Relaxed point defects in La3BiO6 (R-3)

Each is one defect in a periodic cell, named by the atoms that it adds and removes. Nearby atoms may have rearranged, and its site needn't be the most stable one. Unless it was free, the lattice is the bulk crystal's, which may come from another functional.

La in place of one O atom (Bi6La19O35, charge +4, atomic moments summing to 0.5 μB), relaxed in r2SCAN:
60
Lattice="5.1267 -8.8797 0 -5.1267 -8.8797 0 0 0 -11.9502" pbc="T T T"
La 1.001 -14.314 -11.762
O -1.215 -13.653 -11.288
O -0.876 -9.93 -11.127
O 2.201 -12.412 -11.046
La 0.912 -8.266 -10.557
La 1.54 -3.895 -10.558
O 3.328 -8.677 -10.481
O 0.661 -1.633 -10.479
O -3.97 -7.353 -10.364
Bi -0.08 -11.706 -9.886
O 1.821 -6.176 -9.686
La 3.58 -10.879 -9.54
La -2.629 -9.248 -9.489
La -1.066 -15.52 -9.329
O -0.969 -7.498 -9.271
La -2.263 -5.566 -9.332
O -0.434 -4.144 -9.261
O -2.084 -11.62 -8.856
O 1.236 -10.182 -8.885
O 0.671 -13.83 -8.762
Bi 0.415 -5.983 -7.852
O 3.827 -10.529 -7.189
O -3.01 -9.236 -7.161
O -0.975 -15.802 -7.062
O -1.851 -5.664 -6.933
La -2.55 -11.549 -6.469
La 1.571 -9.86 -6.508
La 0.809 -14.179 -6.427
O 0.721 -7.631 -6.326
O 1.137 -4.577 -6.248
Bi -0.051 -0.097 -6.049
La -1.576 -7.97 -5.68
O 1.744 -12.101 -5.578
La -1.013 -3.583 -5.607
O -1.153 -13.264 -5.389
O -0.672 -10.257 -5.427
La 2.572 -6.35 -5.323
O -3.778 -7.134 -4.993
O 0.738 -1.957 -4.96
O 3.064 -8.766 -4.795
Bi -0.009 -11.814 -4.023
O -1.294 -7.633 -3.29
O -0.977 -3.844 -3.263
O 2.308 -6.364 -3.034
La -3.49 -6.958 -2.769
O -1.895 -11.516 -2.624
La 0.849 -2.276 -2.628
La 2.457 -8.661 -2.514
O 1.048 -10.47 -2.359
Bi -0.115 -5.987 -2.08
O 0.547 -13.729 -2.029
La -1.841 -13.676 -1.67
O -3.44 -9.057 -1.717
La 2.652 -12.157 -1.571
O 3.972 -10.219 -1.469
La -1.068 -9.49 -1.536
O -2.072 -5.763 -1.056
O 0.647 -7.815 -0.934
O 1.111 -4.139 -0.947
Bi 5.096 -8.838 -0.046

Bi in place of one O atom (Bi7La18O35, charge +1), loosely relaxed in r2SCAN:
60
Lattice="5.1267 -8.8797 0 -5.1267 -8.8797 0 0 0 -11.9502" pbc="T T T"
O -1.294 -13.515 -11.134
O 2.077 -12.034 -11.108
O -0.771 -9.933 -11.137
O -4.018 -7.401 -10.579
O 0.668 -1.683 -10.622
La 0.977 -8.237 -10.471
La -2.535 -5.523 -10.472
O 3.325 -8.585 -10.422
La 1.553 -3.869 -10.435
Bi -0.005 -11.764 -9.96
La -0.946 -15.326 -9.673
O -1.087 -7.276 -9.703
La -2.543 -9.172 -9.626
La 3.524 -10.887 -9.528
O -0.679 -4.209 -9.499
O 1.829 -6.131 -9.413
O -2.114 -11.476 -8.877
O 0.799 -13.869 -8.807
O 1.196 -10.121 -8.85
Bi -0.026 -5.883 -8.01
Bi -5 -8.942 -7.469
O -2.634 -8.829 -7.244
O 3.551 -10.667 -7.131
La -2.522 -11.407 -6.554
La 1.034 -14.112 -6.476
La 1.49 -9.802 -6.486
O 1.052 -4.436 -6.529
O 0.683 -7.517 -6.424
O -1.756 -5.567 -6.386
O -1.158 -13.358 -5.84
La -0.971 -3.519 -5.462
O 1.732 -12.085 -5.436
O -0.711 -10.152 -5.446
La -1.5 -7.829 -5.437
La 2.367 -6.146 -5.419
O 2.914 -8.509 -4.836
O -3.811 -7.001 -4.767
O 0.969 -2.121 -4.716
Bi -5.101 -8.859 -4.622
Bi -0.07 -11.839 -3.996
O 2.007 -6.084 -3.152
O -1.298 -7.554 -3.066
O -0.841 -4.002 -3.092
O 1.033 -10.422 -2.631
O 0.66 -13.459 -2.398
O -1.807 -11.563 -2.38
La 2.519 -8.477 -2.448
La -3.551 -6.782 -2.356
La 0.957 -2.411 -2.352
Bi -0.05 -5.877 -1.946
O -0.733 -16.028 -1.582
O 3.931 -10.273 -1.585
La -1.577 -13.817 -1.496
La 2.469 -12.135 -1.518
La -0.984 -9.472 -1.52
O -3.34 -9.109 -1.477
O 0.843 -7.918 -0.855
O -2.127 -5.569 -0.835
O 1.262 -4.239 -0.799
Bi 5.093 -8.884 -0.05

Bi in place of one O atom (Bi7La18O35, charge +3), loosely relaxed in r2SCAN:
60
Lattice="5.1267 -8.8797 0 -5.1267 -8.8797 0 0 0 -11.9502" pbc="T T T"
O -1.245 -13.123 -11.37
O 2.276 -12.036 -11.037
O -0.742 -9.873 -11.026
O -3.682 -7.572 -10.78
La -0.529 -15.135 -10.516
La 0.986 -8.295 -10.438
La -2.267 -5.548 -10.431
La 1.661 -3.858 -10.418
O 0.766 -1.684 -10.291
O 3.498 -8.546 -9.979
Bi 0.07 -11.703 -9.909
O 2.303 -6.113 -9.546
La -2.549 -9.184 -9.38
O -0.944 -7.331 -9.426
La 3.64 -10.959 -9.323
O -0.524 -4.285 -9.313
O 0.911 -13.975 -9.027
O -1.995 -11.528 -8.784
O 1.279 -10.156 -8.753
Bi 3.207 -7.522 -8.11
Bi 0.041 -5.953 -7.789
O 3.835 -10.461 -7.032
O -3.087 -9.163 -7.036
La 0.953 -14.185 -6.636
O -1.773 -5.684 -6.615
La -2.508 -11.547 -6.5
La 1.48 -9.766 -6.386
O 1.002 -4.452 -6.247
O 0.493 -7.531 -6.057
Bi -5.055 -8.943 -5.87
O -1.145 -13.461 -5.742
O 1.724 -12.154 -5.688
O -0.745 -10.226 -5.478
La -1.061 -3.553 -5.456
La -1.657 -7.968 -5.335
La 2.32 -6.207 -5.192
O 3.007 -8.51 -4.785
O -3.904 -7.11 -4.794
O 0.728 -1.826 -4.844
Bi 0.007 -11.869 -4.021
O -0.846 -4.066 -3.137
O -1.386 -7.613 -2.981
O 2.067 -6.178 -2.988
O -1.828 -11.528 -2.625
O 1.056 -10.428 -2.6
La 0.908 -2.405 -2.53
O 0.673 -13.489 -2.397
La 2.585 -8.542 -2.427
La -3.626 -6.828 -2.384
Bi -0.093 -5.894 -1.908
La -1.628 -13.712 -1.62
O 4.002 -10.303 -1.648
La -0.977 -9.508 -1.469
O -3.439 -9.208 -1.473
La 2.486 -12.168 -1.444
O -0.699 -15.967 -1.104
O 0.848 -7.995 -0.788
O -2.107 -5.588 -0.829
O 1.213 -4.168 -0.821
Bi 0.096 -0.205 -0.007

Bi in place of one O atom (Bi7La18O35, charge +5), loosely relaxed in r2SCAN:
60
Lattice="5.1267 -8.8797 0 -5.1267 -8.8797 0 0 0 -11.9502" pbc="T T T"
Bi 2.503 -6.87 -11.888
O -1.272 -13.634 -11.148
O 1.977 -12.189 -11.071
O -0.998 -9.911 -11.008
O 0.527 -1.524 -10.783
O 3.152 -8.533 -10.579
La 1.484 -3.824 -10.55
O -4.115 -7.497 -10.364
La -2.465 -5.626 -10.415
O 1.697 -6.251 -10.063
Bi -0.038 -12.009 -9.962
La 0.594 -8.532 -10.03
O -0.704 -4.182 -9.571
La 3.501 -10.917 -9.524
La -2.777 -9.264 -9.387
La -0.876 -15.42 -9.254
O -1.264 -7.37 -9.213
O 0.821 -13.84 -8.828
O -2.353 -11.648 -8.848
O 1.276 -10.366 -8.769
Bi 0.084 -5.832 -7.863
O 3.971 -10.52 -7.195
O -3.031 -9.207 -7.06
O -0.791 -15.775 -7.044
O 0.758 -7.583 -6.6
O -1.624 -5.629 -6.567
La -2.51 -11.556 -6.485
La 1.65 -9.838 -6.502
La 1.049 -14.19 -6.448
O 1.146 -4.567 -6.247
Bi -5.043 -8.949 -5.976
La -1.486 -7.962 -5.567
O -1.024 -13.249 -5.519
O 1.838 -12.066 -5.465
O -0.587 -10.2 -5.532
La -0.914 -3.52 -5.461
La 2.663 -6.278 -5.366
O 3.014 -8.715 -4.868
O -3.68 -7.124 -4.883
O 0.825 -1.938 -4.82
Bi 0.074 -11.769 -4.106
O -1.23 -7.599 -3.171
O -0.81 -3.978 -3.086
O 2.814 -6.36 -2.95
La 2.574 -8.738 -2.684
La -3.367 -6.83 -2.631
La 0.963 -2.277 -2.508
O 0.848 -13.566 -2.356
O -1.815 -11.394 -2.447
O 1.069 -10.42 -2.389
Bi -0.05 -5.79 -2.086
La -1.381 -13.479 -1.656
O 4.058 -10.204 -1.545
O -3.392 -9.015 -1.499
La 2.532 -12.175 -1.415
La -0.972 -9.424 -1.415
O -1.848 -5.666 -0.87
O 1.353 -4.321 -0.932
O 0.781 -7.915 -0.551
Bi 0.052 -17.666 -0.082

Bi in place of one O atom (Bi7La18O35, charge -1), loosely relaxed in r2SCAN:
60
Lattice="5.1267 -8.8797 0 -5.1267 -8.8797 0 0 0 -11.9502" pbc="T T T"
O -1.188 -13.103 -11.312
O 2.274 -12.026 -10.994
O -0.881 -9.863 -11.034
O 3.318 -8.802 -10.944
O -3.829 -7.518 -10.694
La -0.807 -15.26 -10.466
La 1.602 -3.816 -10.467
La 1.02 -8.253 -10.448
La -2.398 -5.503 -10.357
O 1.948 -6.108 -10.203
O 0.674 -1.605 -10.186
Bi 0.028 -11.705 -9.901
O -1.098 -7.343 -9.441
La 3.624 -10.77 -9.294
La -2.648 -9.138 -9.311
O -0.575 -4.24 -9.286
O 0.797 -13.875 -9.027
O -2.024 -11.528 -8.788
O 1.328 -10.084 -8.707
Bi 0.132 -6.003 -7.937
Bi 3.761 -7.522 -7.722
O -3.091 -9.233 -6.901
O 3.916 -10.7 -6.833
O -1.727 -5.784 -6.753
La 0.941 -14.223 -6.619
La -2.491 -11.592 -6.44
O 1.103 -4.625 -6.429
La 1.608 -9.762 -6.343
O 0.54 -7.555 -6.14
O 1.754 -12.225 -5.693
Bi 0.027 -0.102 -5.695
O -0.685 -10.208 -5.488
La -0.979 -3.712 -5.49
O -1.077 -13.347 -5.357
La -1.605 -7.965 -5.393
La 2.33 -6.269 -5.17
O 0.939 -2.378 -4.872
O -3.795 -6.958 -4.843
O 2.837 -8.589 -4.531
Bi 0.065 -11.851 -4.018
O -1.237 -7.426 -3.059
O -0.917 -4.061 -3.105
O 2.057 -6.144 -2.892
O -1.751 -11.545 -2.628
La 0.937 -2.349 -2.609
O 0.659 -13.451 -2.394
La -3.581 -6.776 -2.445
O 1.064 -10.387 -2.25
La 2.548 -8.502 -2.211
O -3.332 -9.086 -1.87
Bi -0.108 -5.866 -1.853
O 4.025 -10.298 -1.679
La -1.609 -13.666 -1.585
La 2.501 -12.12 -1.389
La -1.009 -9.475 -1.444
O -0.636 -15.973 -1.132
O 0.662 -7.884 -0.784
O -2.153 -5.601 -0.774
O 1.298 -3.946 -0.84
Bi -5.004 -9.087 -0.072

Bi in place of one O atom (Bi7La18O35, charge +2, atomic moments summing to 0.6 μB), loosely relaxed in r2SCAN:
60
Lattice="5.1267 -8.8797 0 -5.1267 -8.8797 0 0 0 -11.9502" pbc="T T T"
O -1.287 -13.482 -11.16
O 2.067 -12.048 -11.104
O -0.778 -9.938 -11.115
O -4.005 -7.418 -10.592
La 0.969 -8.24 -10.454
La -2.531 -5.538 -10.454
La 1.544 -3.871 -10.453
O 0.667 -1.67 -10.541
O 3.317 -8.585 -10.449
Bi -0.005 -11.764 -9.952
La -0.956 -15.298 -9.751
La 3.524 -10.886 -9.572
La -2.557 -9.199 -9.62
O -1.103 -7.301 -9.597
O 1.829 -6.129 -9.454
O -0.684 -4.213 -9.502
O -2.124 -11.5 -8.868
O 0.78 -13.914 -8.803
O 1.235 -10.136 -8.833
Bi -0.014 -5.881 -8.002
Bi 0.026 -17.682 -7.43
O 3.738 -10.573 -7.154
O -2.848 -8.988 -7.203
La 1.042 -14.076 -6.473
La -2.493 -11.473 -6.539
La 1.498 -9.795 -6.485
O 1.059 -4.442 -6.47
O 0.66 -7.538 -6.425
O -1.755 -5.601 -6.41
O -1.156 -13.396 -5.803
O 1.778 -12.05 -5.517
O -0.697 -10.148 -5.501
La -0.953 -3.538 -5.454
La -1.526 -7.857 -5.441
La 2.342 -6.157 -5.38
O 2.896 -8.509 -4.827
O -3.807 -6.995 -4.783
O 0.924 -2.043 -4.781
Bi 0.006 -17.708 -4.574
Bi -0.041 -11.821 -3.981
O -1.286 -7.554 -3.088
O 2.015 -6.098 -3.117
O -0.82 -4.004 -3.107
O 1.038 -10.418 -2.611
O -1.788 -11.559 -2.455
O 0.671 -13.449 -2.433
La 2.51 -8.477 -2.415
La -3.536 -6.776 -2.358
La 0.964 -2.401 -2.388
Bi -0.044 -5.87 -1.941
O 3.944 -10.282 -1.601
O -0.719 -16.024 -1.537
La -1.57 -13.807 -1.518
La 2.485 -12.142 -1.508
La -0.982 -9.467 -1.512
O -3.331 -9.117 -1.488
O 0.823 -7.917 -0.838
O -2.126 -5.576 -0.83
O 1.273 -4.204 -0.829
Bi 5.105 -8.884 -0.058

Bi in place of one O atom (Bi7La18O35, charge +4, atomic moments summing to 0.8 μB), loosely relaxed in r2SCAN:
60
Lattice="5.1267 -8.8797 0 -5.1267 -8.8797 0 0 0 -11.9502" pbc="T T T"
O -1.208 -13.094 -11.294
O 2.219 -12.038 -11.025
O -0.732 -9.91 -11.041
O -3.699 -7.566 -10.763
La -0.534 -15.141 -10.504
La 0.944 -8.294 -10.511
La -2.292 -5.551 -10.454
La 1.648 -3.831 -10.402
O 0.764 -1.68 -10.285
O 3.533 -8.53 -9.956
Bi 0.062 -11.694 -9.878
O -0.943 -7.316 -9.476
O 2.26 -6.175 -9.466
La -2.542 -9.176 -9.383
O -0.546 -4.266 -9.352
La 3.633 -10.962 -9.336
O 0.872 -14.038 -8.993
O -2.012 -11.515 -8.778
O 1.325 -10.019 -8.742
Bi 3.11 -7.622 -8.109
Bi 0.02 -5.918 -7.818
O 3.823 -10.451 -7.042
O -3.065 -9.147 -7.038
La 0.972 -14.197 -6.61
O -1.762 -5.685 -6.584
La -2.505 -11.536 -6.499
La 1.484 -9.829 -6.328
O 0.592 -7.558 -6.205
O 1.002 -4.442 -6.244
Bi -5.04 -8.924 -5.874
O -1.144 -13.487 -5.771
O 1.725 -12.186 -5.675
O -0.741 -10.221 -5.462
La -1.619 -7.956 -5.364
La -1.048 -3.545 -5.443
La 2.322 -6.177 -5.177
O 3.028 -8.507 -4.798
O -3.886 -7.154 -4.801
O 0.72 -1.786 -4.84
Bi -0.014 -11.906 -4
O -0.832 -4.053 -3.129
O -1.37 -7.601 -3.016
O 2.086 -6.172 -2.971
O -1.831 -11.546 -2.617
O 1.059 -10.437 -2.636
La 0.908 -2.402 -2.523
O 0.662 -13.492 -2.394
La 2.593 -8.545 -2.44
La -3.616 -6.829 -2.395
Bi -0.091 -5.884 -1.91
La -1.631 -13.714 -1.573
O 4.001 -10.3 -1.637
La -0.979 -9.511 -1.512
O -3.436 -9.195 -1.48
La 2.476 -12.16 -1.442
O -0.695 -15.951 -1.059
O 0.836 -8.01 -0.834
O -2.11 -5.585 -0.845
O 1.225 -4.168 -0.794
Bi 0.1 -0.2 -0.014

Bi in place of one La atom (Bi7La17O36, charge +2), loosely relaxed in r2SCAN:
60
Lattice="5.1267 -8.8797 0 -5.1267 -8.8797 0 0 0 -11.9502" pbc="T T T"
Bi -0.003 -17.729 -11.863
O -1.224 -13.42 -11.188
O 2.086 -12.095 -11.102
O -0.816 -9.879 -11.114
La 1.017 -8.285 -10.452
La -2.577 -5.579 -10.46
La 1.605 -3.886 -10.475
O 3.398 -8.62 -10.379
O 0.675 -1.64 -10.442
O -4.078 -7.48 -10.249
Bi -0.016 -11.837 -9.968
O -1.084 -7.321 -9.499
O 1.771 -6.144 -9.504
O -0.673 -4.278 -9.525
Bi -0.943 -15.375 -9.414
La 3.556 -10.915 -9.444
La -2.56 -9.234 -9.428
O 0.803 -13.778 -8.806
O -2.119 -11.585 -8.788
O 1.309 -10.111 -8.788
Bi 0.001 -5.913 -8.035
O -0.88 -15.716 -7.18
O 3.77 -10.701 -7.067
O -2.873 -9.183 -7.057
La 0.955 -14.24 -6.489
La -2.539 -11.494 -6.458
La 1.592 -9.814 -6.477
O 0.686 -7.613 -6.384
O -1.826 -5.668 -6.402
O 1.128 -4.479 -6.354
Bi 0.006 -0.036 -6.005
La -1.538 -7.908 -5.457
La 2.486 -6.276 -5.474
La -0.962 -3.614 -5.443
O -1.032 -13.191 -5.31
O 1.674 -12.091 -5.306
O -0.621 -10.281 -5.306
O 3.116 -8.6 -4.873
O -3.883 -7.266 -4.882
O 0.757 -1.885 -4.848
Bi 0.006 -11.846 -3.993
O -1.249 -7.528 -3.103
O 1.979 -6.208 -3.131
O -0.776 -4.021 -3.083
O 0.64 -13.405 -2.678
O -1.676 -11.605 -2.692
O 1.048 -10.519 -2.672
La 2.64 -8.542 -2.516
La -3.592 -6.9 -2.521
La 0.956 -2.318 -2.481
Bi 0.01 -5.929 -1.971
O -0.698 -16.059 -1.63
O -3.3 -9.134 -1.573
La -1.575 -13.86 -1.52
La 2.543 -12.197 -1.481
O 4.006 -10.306 -1.517
La -0.956 -9.464 -1.49
O 0.887 -8.01 -0.894
O -2.294 -5.635 -0.877
O 1.383 -4.131 -0.901
